Relaxed structures: Pnma GdScO3(001) on F-43m BAs(110)

1 cell of GdScO3(001) on 3 of BAs(110), with [100] along [1-1-2]; the film is strained by +4.7% and +2.0% in the plane and −2.4% along its normal. The learned potential PET-MAD placed the film on the substrate, for up to three pairs of terminations. DFT then relaxed up to 6 Å on each side of the interface, with the rest of the substrate held and the rest of the film rigid, and the same atoms of each slab alone.

The strained slab of Pnma GdScO3(001) alone (14 Gd, 42 O and 14 Sc atoms), relaxed in r2SCAN+rVV10:
70
Lattice="3.3803 4.7805 0 -6.7606 4.7805 0 0 0 30.72" pbc="T T F"
O -0.614 3.459 6.658
O -3.619 5.584 6.662
O 0.278 0.733 7.036
Gd -1.497 5.397 7.308
Sc -1.451 1.808 7.435
Sc -4.894 4.243 7.436
Gd 1.561 2.564 7.485
O -3.511 2.548 7.759
O 1.245 4.717 8.428
O -3.061 7.758 8.426
O -0.551 2.29 9.141
O -4.729 5.227 9.157
O -1.804 4.966 9.391
Gd -0.147 0.129 9.844
Sc 0.105 4.058 10.053
Sc -3.298 6.469 10.052
Gd -3.083 3.166 10.186
O 1.941 3.097 10.688
O 0.583 5.817 11.097
O -1.8 7.521 11.087
O -1.119 3.414 11.638
O -3.47 5.137 11.664
O 0.271 0.713 12.017
Gd -1.399 5.557 12.544
Sc -1.616 1.656 12.701
Sc -4.997 4.047 12.702
Gd 1.545 2.537 12.856
O -3.502 2.607 13.383
O -3.144 7.738 13.738
O 1.266 4.682 13.765
O -0.425 2.292 14.299
O -4.835 5.349 14.325
O -1.812 4.998 14.68
Gd -0.144 0.146 15.207
Sc 0.074 4.047 15.362
Sc -3.309 6.437 15.361
Gd -3.088 3.166 15.518
O 1.96 3.102 16.045
O 0.571 5.803 16.426
O -1.78 7.527 16.4
O -1.119 3.414 16.96
O -3.47 5.137 16.986
O 0.271 0.713 17.34
Gd -1.399 5.557 17.867
Sc -1.616 1.656 18.023
Sc -4.997 4.047 18.024
Gd 1.545 2.537 18.179
O -3.502 2.607 18.706
O 1.266 4.682 19.087
O -3.144 7.738 19.06
O -0.409 2.261 19.613
O -4.841 5.372 19.627
O -1.813 4.971 19.97
Gd -0.153 0.15 20.51
Sc 0.04 4.037 20.652
Sc -3.315 6.404 20.654
Gd -3.084 3.187 20.87
O 1.971 3.157 21.323
O 0.641 5.817 21.58
O -1.847 7.587 21.568
O -1.136 3.397 22.254
O -3.523 5.086 22.257
O 0.289 0.785 22.925
Gd -1.413 5.529 23.169
Sc -1.798 1.494 23.28
Sc -5.103 3.825 23.281
Gd 1.646 2.702 23.376
O -3.53 2.553 23.725
O 0.757 4.6 24.022
O -3.028 7.279 24.023
